Relaxed surfaces of GeCoFe6 (R-3m)

Miller indices refer to the conventional cell with roughly a = 4.1 Å, c = 19.9 Å. A slab's termination, or an adsorbate's site, needn't be the most stable one. Unless it was free, the lattice is the bulk crystal's, which may come from another functional.

A (0001) slab (4 Co, 24 Fe and 4 Ge atoms, net moment 66.7 μB), relaxed in RPBE:
32
Lattice="4.0838 0 0 0 7.0733 0 0 0 27.5698" pbc="T T F"
Ge 0 0.006 7.225
Fe 2.042 1.274 7.978
Fe 0 4.636 8.059
Fe 2.042 5.957 8.717
Fe 0 2.294 8.821
Fe 2.042 3.559 9.491
Fe 0 7.065 9.698
Co 2.042 1.191 10.447
Co 0 4.701 10.435
Fe 0 2.363 11.234
Fe 2.042 5.888 11.202
Fe 2.042 3.543 12.109
Fe 0 7.065 12.148
Fe 2.042 1.187 12.889
Fe 0 4.707 12.913
Ge 0 2.354 13.8
Ge 2.042 5.898 13.769
Fe 2.042 3.545 14.657
Fe 0 7.065 14.681
Fe 2.042 1.187 15.422
Fe 0 4.71 15.46
Fe 2.042 5.889 16.336
Fe 0 2.364 16.368
Co 2.042 3.552 17.135
Co 0 7.061 17.123
Fe 2.042 1.187 17.872
Fe 0 4.693 18.078
Fe 2.042 5.958 18.749
Fe 0 2.295 18.853
Fe 2.042 3.616 19.511
Fe 0 6.978 19.592
Ge 2.042 1.173 20.345

A (0001) slab with H added as an adsorbate (8 Co, 48 Fe, 8 Ge and 1 H atoms, net moment 133.1 μB), relaxed in RPBE with the first 34 atoms held:
65
Lattice="4.0838 7.0733 0 -4.0838 7.0733 0 0 0 27.5698" pbc="T T F"
Ge 0 0.006 5.975
Ge 0 7.079 5.975
Fe -2.042 8.348 6.728
Fe 2.042 8.348 6.728
Fe 0 4.636 6.809
Fe 0 11.709 6.809
Fe -2.042 5.957 7.467
Fe 2.042 5.957 7.467
Fe 0 2.294 7.571
Fe 0 9.367 7.571
Fe -2.042 3.559 8.241
Fe 2.042 3.559 8.241
Fe 0 7.065 8.448
Fe 0 14.139 8.448
Co 0 4.701 9.185
Co -2.042 8.264 9.197
Co 2.042 8.264 9.197
Co 0 11.774 9.185
Fe 0 2.363 9.984
Fe -2.042 5.888 9.952
Fe 2.042 5.888 9.952
Fe 0 9.437 9.984
Fe -2.042 3.543 10.859
Fe 2.042 3.543 10.859
Fe 0 7.065 10.898
Fe 0 14.138 10.898
Fe -2.042 8.261 11.639
Fe 2.042 8.261 11.639
Fe 0 4.707 11.663
Fe 0 11.78 11.663
Ge -2.042 5.898 12.519
Ge 2.042 5.898 12.519
Ge 0 2.354 12.55
Ge 0 9.427 12.55
Fe -2.044 3.546 13.408
Fe 2.043 3.545 13.41
Fe 0 7.064 13.433
Fe -0.001 14.136 13.431
Fe 0 4.71 14.209
Fe -2.043 8.259 14.174
Fe 2.039 8.259 14.174
Fe -0.001 11.783 14.222
Fe -0.003 2.364 15.113
Fe -2.042 5.887 15.086
Fe 2.04 5.891 15.086
Fe -0.001 9.438 15.121
Co -2.041 3.548 15.878
Co 2.042 3.55 15.885
Co -0.01 7.058 15.875
Co -0.001 14.137 15.869
Fe -2.044 8.261 16.62
Fe 2.032 8.257 16.623
Fe 0 4.695 16.826
Fe -0.009 11.76 16.838
Fe -2.034 5.957 17.512
Fe 2.033 5.957 17.497
Fe -0.02 2.291 17.593
Fe -0.016 9.361 17.6
Fe -2.046 3.603 18.262
Fe 1.997 3.605 18.261
Fe 0.009 6.986 18.34
Fe -0.004 14.063 18.331
H 0.851 12.239 18.455
Ge -2.043 8.252 19.095
Ge 2.061 8.266 19.102

A (0001) slab with H added as an adsorbate (8 Co, 48 Fe, 8 Ge and 1 H atoms, net moment 133.1 μB), relaxed in RPBE with the first 34 atoms held:
65
Lattice="4.0838 7.0733 0 -4.0838 7.0733 0 0 0 27.5698" pbc="T T F"
Ge 0 0.006 5.975
Ge 0 7.079 5.975
Fe -2.042 8.348 6.728
Fe 2.042 8.348 6.728
Fe 0 4.636 6.809
Fe 0 11.709 6.809
Fe -2.042 5.957 7.467
Fe 2.042 5.957 7.467
Fe 0 2.294 7.571
Fe 0 9.367 7.571
Fe -2.042 3.559 8.241
Fe 2.042 3.559 8.241
Fe 0 7.065 8.448
Fe 0 14.139 8.448
Co 0 4.701 9.185
Co -2.042 8.264 9.197
Co 2.042 8.264 9.197
Co 0 11.774 9.185
Fe 0 2.363 9.984
Fe -2.042 5.888 9.952
Fe 2.042 5.888 9.952
Fe 0 9.437 9.984
Fe -2.042 3.543 10.859
Fe 2.042 3.543 10.859
Fe 0 7.065 10.898
Fe 0 14.138 10.898
Fe -2.042 8.261 11.639
Fe 2.042 8.261 11.639
Fe 0 4.707 11.663
Fe 0 11.78 11.663
Ge -2.042 5.898 12.519
Ge 2.042 5.898 12.519
Ge 0 2.354 12.55
Ge 0 9.427 12.55
Fe -2.042 3.545 13.41
Fe 2.042 3.546 13.412
Fe 0.001 7.065 13.436
Fe -0.001 14.139 13.436
Fe 0.001 4.711 14.211
Fe -2.042 8.261 14.177
Fe 2.042 8.258 14.176
Fe -0.001 11.784 14.211
Fe 0.002 2.365 15.119
Fe -2.042 5.897 15.083
Fe 2.042 5.887 15.093
Fe -0.002 9.438 15.119
Co -2.042 3.547 15.882
Co 2.042 3.556 15.891
Co 0.01 7.06 15.883
Co 4.073 7.06 15.883
Fe -2.042 8.265 16.627
Fe 2.042 8.256 16.622
Fe -0.01 4.695 16.813
Fe 0.01 11.768 16.813
Fe -2.042 5.97 17.49
Fe 0.001 2.301 17.598
Fe 2.042 5.939 17.554
Fe -0.001 9.375 17.598
Fe -2.042 3.637 18.257
Fe 2.042 3.614 18.294
Fe -0.006 6.996 18.35
Fe 0.006 14.069 18.35
H 2.042 5.187 19.019
Ge -2.042 8.268 19.106
Ge 2.042 8.297 19.096

A (0001) slab with N added as an adsorbate (8 Co, 48 Fe, 8 Ge and 1 N atoms, net moment 131.5 μB), relaxed in RPBE with the first 34 atoms held:
65
Lattice="4.0838 7.0733 0 -4.0838 7.0733 0 0 0 27.5698" pbc="T T F"
Ge 0 0.006 5.975
Ge 0 7.079 5.975
Fe -2.042 8.348 6.728
Fe 2.042 8.348 6.728
Fe 0 4.636 6.809
Fe 0 11.709 6.809
Fe -2.042 5.957 7.467
Fe 2.042 5.957 7.467
Fe 0 2.294 7.571
Fe 0 9.367 7.571
Fe -2.042 3.559 8.241
Fe 2.042 3.559 8.241
Fe 0 7.065 8.448
Fe 0 14.139 8.448
Co 0 4.701 9.185
Co -2.042 8.264 9.197
Co 2.042 8.264 9.197
Co 0 11.774 9.185
Fe 0 2.363 9.984
Fe -2.042 5.888 9.952
Fe 2.042 5.888 9.952
Fe 0 9.437 9.984
Fe -2.042 3.543 10.859
Fe 2.042 3.543 10.859
Fe 0 7.065 10.898
Fe 0 14.138 10.898
Fe -2.042 8.261 11.639
Fe 2.042 8.261 11.639
Fe 0 4.707 11.663
Fe 0 11.78 11.663
Ge -2.042 5.898 12.519
Ge 2.042 5.898 12.519
Ge 0 2.354 12.55
Ge 0 9.427 12.55
Fe -2.039 3.545 13.411
Fe 2.04 3.544 13.404
Fe 0.001 7.061 13.436
Fe 0.003 14.136 13.433
Fe 0 4.71 14.232
Fe -2.04 8.258 14.177
Fe 2.042 8.258 14.173
Fe 0 11.78 14.211
Fe 0.004 2.362 15.117
Fe -2.049 5.89 15.084
Fe 2.043 5.888 15.09
Fe 0.006 9.432 15.122
Co 2.047 3.544 15.867
Co 0.001 7.064 15.878
Co 4.075 7.068 15.864
Co 2.036 10.616 15.882
Fe -2.026 8.263 16.632
Fe 2.046 8.265 16.628
Fe -0.012 11.753 16.818
Fe 0.008 4.69 16.885
Fe -2.18 5.993 17.454
Fe 2.056 5.977 17.495
Fe 0.019 2.277 17.575
Fe 0.023 9.352 17.631
Fe -1.993 10.687 18.227
Fe -1.976 3.615 18.296
Fe -0.088 6.893 18.374
Fe 4.059 7.033 18.356
N -0.94 5.194 18.491
Ge 1.944 8.239 19.105
Ge -2.054 8.34 19.133

A (0001) slab (8 Co, 48 Fe and 8 Ge atoms, net moment 133.3 μB), relaxed in RPBE with the first 34 atoms held:
64
Lattice="4.0838 7.0733 0 -4.0838 7.0733 0 0 0 27.5698" pbc="T T F"
Ge 0 0.006 5.975
Ge 0 7.079 5.975
Fe -2.042 8.348 6.728
Fe 2.042 8.348 6.728
Fe 0 4.636 6.809
Fe 0 11.709 6.809
Fe -2.042 5.957 7.467
Fe 2.042 5.957 7.467
Fe 0 2.294 7.571
Fe 0 9.367 7.571
Fe -2.042 3.559 8.241
Fe 2.042 3.559 8.241
Fe 0 7.065 8.448
Fe 0 14.139 8.448
Co 0 4.701 9.185
Co -2.042 8.264 9.197
Co 2.042 8.264 9.197
Co 0 11.774 9.185
Fe 0 2.363 9.984
Fe -2.042 5.888 9.952
Fe 2.042 5.888 9.952
Fe 0 9.437 9.984
Fe -2.042 3.543 10.859
Fe 2.042 3.543 10.859
Fe 0 7.065 10.898
Fe 0 14.138 10.898
Fe -2.042 8.261 11.639
Fe 2.042 8.261 11.639
Fe 0 4.707 11.663
Fe 0 11.78 11.663
Ge -2.042 5.898 12.519
Ge 2.042 5.898 12.519
Ge 0 2.354 12.55
Ge 0 9.427 12.55
Fe -2.042 3.545 13.409
Fe 2.042 3.545 13.408
Fe 0 7.064 13.431
Fe 0 14.137 13.431
Fe 0 4.709 14.21
Fe -2.041 8.26 14.173
Fe 2.042 8.26 14.174
Fe 0 11.781 14.21
Fe 0 2.363 15.119
Fe -2.042 5.887 15.085
Fe 2.042 5.887 15.085
Fe 0 9.436 15.12
Co -2.042 3.55 15.885
Co 2.042 3.549 15.885
Co 0 7.059 15.874
Co 0 14.133 15.874
Fe -2.042 8.258 16.624
Fe 2.042 8.259 16.624
Fe 0 4.693 16.831
Fe 0 11.767 16.831
Fe -2.043 5.957 17.499
Fe 2.042 5.957 17.5
Fe 0.001 2.293 17.601
Fe 0 9.367 17.603
Fe -2.041 3.612 18.262
Fe 2.041 3.613 18.262
Fe -0.001 6.978 18.339
Fe 0.001 14.053 18.339
Ge -2.041 8.245 19.1
Ge 2.042 8.243 19.1
